Relaxed crystal structures

Cu2Hg2SnO5 (R-3m), relaxed in r2SCAN+rVV10:
{"group": "R-3m", "cell": {"a": 3.049, "c": 51.192}, "sites": [["Cu", "6c", 0, 0, 0.143], ["Hg", "6c", 0, 0, 0.0816], ["Sn", "3a", 0, 0, 0], ["O", "3b", 0, 0, 0.5], ["O", "6c", 0, 0, 0.208], ["O", "6c", 0, 0, 0.3541]]}

Cu2Hg2SnO5 (C2/c), relaxed in r2SCAN+rVV10:
{"group": "C2/c", "cell": {"a": 7.287, "b": 18.98, "c": 4.993, "beta": 95.81}, "sites": [["Sn", "4e", 0, 0.0474, 0.25], ["Cu", "8f", 0.6578, 0.0446, 0.5759], ["Hg", "8f", 0.7652, 0.1958, 0.1492], ["O", "8f", 0.8169, 0.1145, 0.4111], ["O", "8f", 0.8418, 0.0346, 0.8934], ["O", "4e", 0.5, 0.0198, 0.25]]}

Hg2O (Cmcm), relaxed in r2SCAN+rVV10:
{"group": "Cmcm", "cell": {"a": 5.741, "b": 3.668, "c": 10.95}, "sites": [["Hg", "8f", 0, 0.1758, 0.1021], ["O", "4c", 0, 0.5276, 0.25]]}

Cu2Hg2SnO5 (P1), relaxed in r2SCAN+rVV10:
{"group": "P1", "cell": {"a": 4.747, "b": 3.277, "c": 68.453, "alpha": 89.02, "beta": 90.83, "gamma": 89.98}, "sites": [["Sn", "1a", 0.5, 0.5, 0], ["Sn", "1a", 0.0149, -0.0125, 0.0342], ["Sn", "1a", 0.5187, 0.4753, 0.0684], ["Sn", "1a", 0.0276, -0.0369, 0.1026], ["Sn", "1a", 0.5335, 0.4509, 0.1367], ["Sn", "1a", 0.042, -0.0612, 0.1708], ["Sn", "1a", 0.5467, 0.4265, 0.2049], ["Sn", "1a", 0.0607, -0.0829, 0.2386], ["O", "1a", 0.7021, 0.5072, 0.9734], ["O", "1a", 0.2805, 0.0039, 0.9896], ["O", "1a", 0.7225, -0.0045, 0.0118], ["O", "1a", 0.2204, 0.4917, 0.0225], ["O", "1a", 0.8151, 0.483, 0.0471], ["O", "1a", 0.3167, -0.0202, 0.0559], ["O", "1a", 0.717, -0.0295, 0.0817], ["O", "1a", 0.2203, 0.4677, 0.0897], ["O", "1a", 0.8383, 0.4583, 0.1161], ["O", "1a", 0.3378, -0.0444, 0.1237], ["O", "1a", 0.7261, -0.054, 0.1504], ["O", "1a", 0.2293, 0.4434, 0.1576], ["O", "1a", 0.8581, 0.4337, 0.1848], ["O", "1a", 0.3599, -0.0685, 0.1914], ["O", "1a", 0.7265, -0.0795, 0.2196], ["O", "1a", 0.2239, 0.4204, 0.2244], ["O", "1a", 0.8906, 0.3874, 0.2557], ["O", "1a", 0.3595, -0.1256, 0.2596], ["Cu", "1a", 0.6575, 0.0732, 0.2755], ["Cu", "1a", 0.173, 0.5185, 0.2769], ["O", "1a", 0.4566, 0.7276, 0.2952], ["O", "1a", 0.9458, 0.2137, 0.2947], ["Cu", "1a", 0.7383, 0.5238, 0.3137], ["Cu", "1a", 0.2337, 0.019, 0.3136], ["O", "1a", 0.5206, 0.8246, 0.3326], ["O", "1a", 0.0206, 0.32, 0.3324], ["Cu", "1a", 0.8065, 0.0074, 0.3512], ["Cu", "1a", 0.3048, 0.5066, 0.3511], ["O", "1a", 0.5903, 0.6919, 0.37], ["O", "1a", 0.0903, 0.1938, 0.3699], ["Cu", "1a", 0.8761, 0.4941, 0.3886], ["Cu", "1a", 0.3742, -0.0055, 0.3886], ["O", "1a", 0.6595, 0.7956, 0.4074], ["O", "1a", 0.1596, 0.294, 0.4074], ["Cu", "1a", 0.9451, -0.0195, 0.4261], ["Cu", "1a", 0.4433, 0.4801, 0.4261], ["O", "1a", 0.7284, 0.6662, 0.4449], ["O", "1a", 0.2285, 0.1675, 0.4449], ["Cu", "1a", 0.0136, 0.4667, 0.4636], ["Cu", "1a", 0.5118, -0.0329, 0.4636], ["O", "1a", 0.7971, 0.7681, 0.4824], ["O", "1a", 0.296, 0.2639, 0.4824], ["Cu", "1a", 0.0795, -0.042, 0.5013], ["Cu", "1a", 0.5765, 0.4587, 0.501], ["O", "1a", 0.8534, 0.6573, 0.5199], ["O", "1a", 0.3592, 0.1578, 0.5201], ["Cu", "1a", 0.154, 0.4816, 0.5393], ["Cu", "1a", 0.6489, -0.0231, 0.5378], ["O", "1a", 0.9508, 0.8706, 0.5541], ["O", "1a", 0.4636, 0.2947, 0.5557], ["Hg", "1a", 0.7767, 0.463, 0.5794], ["Hg", "1a", 0.2545, -0.031, 0.5905], ["Hg", "1a", 0.7035, 0.8863, 0.6182], ["Hg", "1a", 0.1296, 0.0926, 0.6431], ["Hg", "1a", 0.5493, 0.4542, 0.663], ["O", "1a", 0.8524, 0.8722, 0.6761], ["Hg", "1a", 0.1049, 0.566, 0.695], ["O", "1a", 0.3636, 0.22, 0.712], ["Hg", "1a", 0.6299, 0.5588, 0.728], ["O", "1a", 0.8921, 0.8988, 0.7442], ["Hg", "1a", 0.1561, 0.5485, 0.7602], ["O", "1a", 0.4199, 0.2002, 0.7765], ["Hg", "1a", 0.6822, 0.5426, 0.7925], ["O", "1a", 0.9461, 0.8822, 0.8086], ["Hg", "1a", 0.2097, 0.5378, 0.8252], ["O", "1a", 0.4688, 0.2376, 0.8439], ["Hg", "1a", 0.7614, 0.6629, 0.8575], ["Hg", "1a", 0.1702, 0.0581, 0.8772], ["Hg", "1a", 0.5403, 0.4542, 0.9018], ["Hg", "1a", -0.0363, -0.0786, 0.9229], ["Hg", "1a", 0.4394, 0.4688, 0.9447], ["Hg", "1a", 0.0021, 0.0033, 0.9645]]}

Cu2Hg2SnO5 (P-1), relaxed in r2SCAN+rVV10:
{"group": "P-1", "cell": {"a": 5.954, "b": 8.864, "c": 6.948, "alpha": 58.01, "beta": 105.51, "gamma": 110.4}, "sites": [["Hg", "1a", 0, 0, 0], ["Sn", "2i", 0.4094, 0.8007, 0.0057], ["Hg", "2i", 0.8083, 0.5576, 0.086], ["Hg", "1b", 0, 0, 0.5], ["Cu", "2i", 0.4417, 0.8217, 0.5012], ["Cu", "2i", 0.7487, 0.5988, 0.5032], ["O", "2i", 0.9237, 0.1527, 0.1635], ["O", "2i", 0.4001, 0.9259, 0.1899], ["O", "2i", 0.7287, 0.7413, 0.1957], ["O", "2i", 0.2061, 0.5435, 0.193], ["O", "2i", 0.5255, 0.2847, 0.1917]]}

Cu2Hg2SnO5 (P1), relaxed in r2SCAN+rVV10:
{"group": "P1", "cell": {"a": 4.727, "b": 3.278, "c": 69.798, "alpha": 89.12, "beta": 92.56, "gamma": 90.14}, "sites": [["Sn", "1a", 0.5, 0.5, 0], ["Sn", "1a", 0.0309, -0.011, 0.0336], ["Sn", "1a", 0.5494, 0.4782, 0.0673], ["Sn", "1a", 0.0735, -0.0328, 0.1009], ["Sn", "1a", 0.5943, 0.4564, 0.1346], ["Sn", "1a", 0.1179, -0.0545, 0.1682], ["Sn", "1a", 0.6376, 0.4347, 0.2017], ["Sn", "1a", 0.1662, -0.0736, 0.2349], ["O", "1a", 0.6841, 0.5082, 0.9736], ["O", "1a", 0.2762, 0.0027, 0.9899], ["O", "1a", 0.7304, -0.0034, 0.0116], ["O", "1a", 0.2334, 0.493, 0.0223], ["O", "1a", 0.8357, 0.4847, 0.0463], ["O", "1a", 0.3406, -0.0182, 0.0552], ["O", "1a", 0.7543, -0.0258, 0.0804], ["O", "1a", 0.2619, 0.4716, 0.0884], ["O", "1a", 0.8897, 0.4627, 0.1143], ["O", "1a", 0.3919, -0.0397, 0.1219], ["O", "1a", 0.7934, -0.0477, 0.1481], ["O", "1a", 0.3004, 0.4499, 0.1553], ["O", "1a", 0.9399, 0.4408, 0.1819], ["O", "1a", 0.4439, -0.0614, 0.1885], ["O", "1a", 0.824, -0.0699, 0.2162], ["O", "1a", 0.324, 0.4281, 0.221], ["O", "1a", 1.0025, 0.4031, 0.2516], ["O", "1a", 0.4831, -0.1447, 0.2553], ["Cu", "1a", 0.705, 0.2255, 0.2701], ["Cu", "1a", 0.2247, 0.6639, 0.2735], ["O", "1a", 0.4472, 1.016, 0.2908], ["O", "1a", 0.938, 0.4862, 0.29], ["Cu", "1a", 0.6781, 0.6919, 0.3086], ["Cu", "1a", 0.171, 0.1843, 0.3088], ["O", "1a", 0.4066, 0.8733, 0.3272], ["O", "1a", -0.0941, 0.3779, 0.3271], ["Cu", "1a", 0.6391, 0.1762, 0.3455], ["Cu", "1a", 0.1379, 0.6748, 0.3456], ["O", "1a", 0.3713, 0.9755, 0.3641], ["O", "1a", -0.129, 0.4735, 0.3641], ["Cu", "1a", 0.6043, 0.6628, 0.3824], ["Cu", "1a", 0.1024, 0.1629, 0.3825], ["O", "1a", 0.3358, 0.851, 0.4009], ["O", "1a", -0.1643, 0.3523, 0.4009], ["Cu", "1a", 1.0675, -0.3492, 0.4194], ["Cu", "1a", 0.5692, 0.1511, 0.4193], ["O", "1a", 0.8007, 0.4505, 0.4378], ["O", "1a", 0.3013, -0.0503, 0.4379], ["Cu", "1a", 0.0325, 0.1382, 0.4562], ["Cu", "1a", 0.5334, -0.3617, 0.4563], ["O", "1a", 0.7652, 0.3232, 0.4744], ["O", "1a", 0.2648, -0.1704, 0.4749], ["Cu", "1a", -0.0065, -0.3688, 0.4929], ["Cu", "1a", 0.4934, 0.1349, 0.4932], ["O", "1a", 0.7149, 0.4646, 0.5101], ["O", "1a", 0.2234, -0.0814, 0.5128], ["Cu", "1a", -0.0376, 0.1334, 0.5289], ["Cu", "1a", 0.4546, -0.3736, 0.5304], ["O", "1a", 0.6938, 0.2974, 0.5472], ["Hg", "1a", 0.9746, 0.6187, 0.5643], ["O", "1a", 1.2321, 0.9608, 0.5814], ["Hg", "1a", 0.5108, 0.6148, 0.5968], ["O", "1a", 0.7817, 0.268, 0.6128], ["Hg", "1a", 1.051, 0.6106, 0.6287], ["O", "1a", 1.3202, 0.9501, 0.6448], ["Hg", "1a", 0.5903, 0.6003, 0.6607], ["O", "1a", 0.86, 0.2528, 0.6768], ["Hg", "1a", 1.1298, 0.5945, 0.6927], ["O", "1a", 1.3995, 0.9329, 0.7088], ["Hg", "1a", 0.6693, 0.5811, 0.7247], ["O", "1a", 0.9413, 0.2347, 0.7406], ["Hg", "1a", 1.2094, 0.5724, 0.7571], ["O", "1a", 0.4747, 0.8588, 0.7757], ["Hg", "1a", 0.2142, 0.0394, 0.808], ["Hg", "1a", 0.7781, 1.4208, 0.7889], ["Hg", "1a", 0.1068, 0.3834, 0.8555], ["Hg", "1a", 0.6417, -0.2182, 0.8339], ["Hg", "1a", 0.1631, 0.5112, 0.9011], ["Hg", "1a", 0.6127, -0.029, 0.8787], ["Hg", "1a", 0.7528, 1.0186, 0.924], ["Hg", "1a", 0.3562, 0.5088, 0.946], ["Hg", "1a", -0.0276, 0.0093, 0.9654]]}

Cu2Hg2SnO5 (P1), relaxed in r2SCAN+rVV10:
{"group": "P1", "cell": {"a": 4.753, "b": 3.272, "c": 67.329, "alpha": 88.54, "beta": 91.65, "gamma": 89.86}, "sites": [["Sn", "1a", 0.5, 0.5, 0], ["Sn", "1a", 0.0227, -0.0179, 0.0347], ["Sn", "1a", 0.5333, 0.4637, 0.0695], ["Sn", "1a", 0.0493, -0.0545, 0.1043], ["Sn", "1a", 0.5622, 0.4271, 0.139], ["Sn", "1a", 0.0778, -0.0911, 0.1738], ["Sn", "1a", 0.5895, 0.3904, 0.2084], ["Sn", "1a", 0.1103, -0.1252, 0.2427], ["O", "1a", 0.6931, 0.5161, 0.9728], ["O", "1a", 0.2793, 0.0061, 0.9895], ["O", "1a", 0.7268, -0.0065, 0.012], ["O", "1a", 0.2269, 0.4879, 0.023], ["O", "1a", 0.8254, 0.4754, 0.0479], ["O", "1a", 0.3281, -0.0294, 0.057], ["O", "1a", 0.7342, -0.0437, 0.0832], ["O", "1a", 0.2399, 0.452, 0.0913], ["O", "1a", 0.8633, 0.4384, 0.1181], ["O", "1a", 0.3635, -0.0657, 0.1259], ["O", "1a", 0.7573, -0.0805, 0.1531], ["O", "1a", 0.2626, 0.4156, 0.1604], ["O", "1a", 0.8972, 0.4015, 0.188], ["O", "1a", 0.3997, -0.102, 0.1947], ["O", "1a", 0.772, -0.1184, 0.2235], ["O", "1a", 0.2706, 0.3806, 0.2282], ["O", "1a", 0.9469, 0.3421, 0.2602], ["O", "1a", 0.4174, -0.1707, 0.2637], ["Cu", "1a", 0.7171, 0.0196, 0.2802], ["Cu", "1a", 0.2375, 0.4707, 0.2816], ["O", "1a", 0.5244, 0.6747, 0.3002], ["O", "1a", 1.0127, 0.159, 0.2997], ["Cu", "1a", 0.8064, 0.464, 0.319], ["Cu", "1a", 0.3049, -0.0413, 0.319], ["O", "1a", 0.5926, 0.7572, 0.3382], ["O", "1a", 0.093, 0.2556, 0.3381], ["Cu", "1a", 0.8809, -0.0625, 0.3571], ["Cu", "1a", 0.3828, 0.4376, 0.3571], ["O", "1a", 0.6705, 0.6202, 0.3762], ["O", "1a", 0.1704, 0.119, 0.3762], ["Cu", "1a", 0.958, 0.4176, 0.3952], ["Cu", "1a", 0.4597, -0.0827, 0.3953], ["O", "1a", 0.7469, 0.7138, 0.4144], ["O", "1a", 0.2469, 0.2152, 0.4144], ["Cu", "1a", 1.0349, -0.1042, 0.4333], ["Cu", "1a", 0.5367, 0.3961, 0.4334], ["O", "1a", 0.8243, 0.579, 0.4525], ["O", "1a", 0.3243, 0.0772, 0.4525], ["Cu", "1a", 0.1119, 0.3762, 0.4715], ["Cu", "1a", 0.6133, -0.1247, 0.4715], ["O", "1a", 0.9022, 0.6754, 0.4906], ["O", "1a", 0.3994, 0.1705, 0.4906], ["Cu", "1a", 0.1881, -0.1489, 0.5098], ["Cu", "1a", 0.6887, 0.3598, 0.5094], ["O", "1a", 0.9725, 0.5415, 0.5288], ["O", "1a", 0.4804, 0.0429, 0.5284], ["Cu", "1a", 0.2687, 0.3465, 0.549], ["Cu", "1a", 0.7708, -0.1321, 0.5465], ["O", "1a", 1.0763, 0.764, 0.5636], ["O", "1a", 0.5971, 0.1929, 0.5639], ["Hg", "1a", 0.8182, 0.5961, 0.5888], ["Hg", "1a", 0.4476, 1.3228, 0.6143], ["Hg", "1a", 1.0317, 0.936, 0.6325], ["O", "1a", 0.7585, 0.5455, 0.6495], ["Hg", "1a", 0.4774, 0.8949, 0.6658], ["Hg", "1a", 1.0717, 1.2628, 0.6834], ["O", "1a", 0.7984, 0.6136, 0.7004], ["Hg", "1a", 0.5237, 1.2454, 0.7171], ["Hg", "1a", 0.1203, 0.8684, 0.7351], ["O", "1a", 0.8482, 0.5102, 0.7525], ["Hg", "1a", 0.5729, 0.8705, 0.7687], ["Hg", "1a", 0.1687, 1.2318, 0.7866], ["O", "1a", 0.8967, 0.5691, 0.8042], ["Hg", "1a", 0.6211, 1.1894, 0.8203], ["Hg", "1a", 0.2171, 0.8097, 0.8381], ["O", "1a", 0.9428, 0.4621, 0.8558], ["Hg", "1a", 0.6691, 0.8337, 0.8719], ["Hg", "1a", 0.264, 1.2108, 0.8892], ["O", "1a", -0.0539, 0.5079, 0.9046], ["Hg", "1a", 0.7343, 1.0286, 0.9225], ["Hg", "1a", 0.3665, 0.5461, 0.9442], ["Hg", "1a", -0.0182, 0.0245, 0.964]]}

Cu2Hg2SnO5 (P-1), relaxed in r2SCAN+U+rVV10:
{"group": "P-1", "cell": {"a": 5.941, "b": 8.836, "c": 6.963, "alpha": 58.36, "beta": 105.59, "gamma": 110.24}, "sites": [["Hg", "1a", 0, 0, 0], ["Sn", "2i", 0.4105, 0.8011, 0.0048], ["Hg", "2i", 0.8081, 0.5597, 0.0817], ["Hg", "1b", 0, 0, 0.5], ["Cu", "2i", 0.4414, 0.8206, 0.5004], ["Cu", "2i", 0.7454, 0.5967, 0.5041], ["O", "2i", 0.9231, 0.151, 0.1668], ["O", "2i", 0.399, 0.9267, 0.1878], ["O", "2i", 0.7302, 0.7415, 0.1952], ["O", "2i", 0.2055, 0.5462, 0.1906], ["O", "2i", 0.5263, 0.2866, 0.1908]]}

Cu2Hg2SnO5 (C2/c), relaxed in r2SCAN+rVV10:
{"group": "C2/c", "cell": {"a": 19.85, "b": 3.918, "c": 16.818, "beta": 122.92}, "sites": [["Cu", "8f", 0.0613, 0.2502, 0.0471], ["Cu", "8f", 0.1833, 0.269, 0.6723], ["Hg", "8f", 0.0504, 0.0332, 0.1998], ["Hg", "8f", 0.0799, 0.3739, 0.3994], ["Sn", "8f", 0.244, 0.2646, 0.8997], ["O", "8f", 0.0521, 0.252, 0.5415], ["O", "8f", 0.1499, 0.2877, 0.7615], ["O", "8f", 0.171, 0.2442, 0.9522], ["O", "8f", 0.1748, 0.2341, 0.1465], ["O", "8f", 0.2353, 0.2645, 0.6025]]}
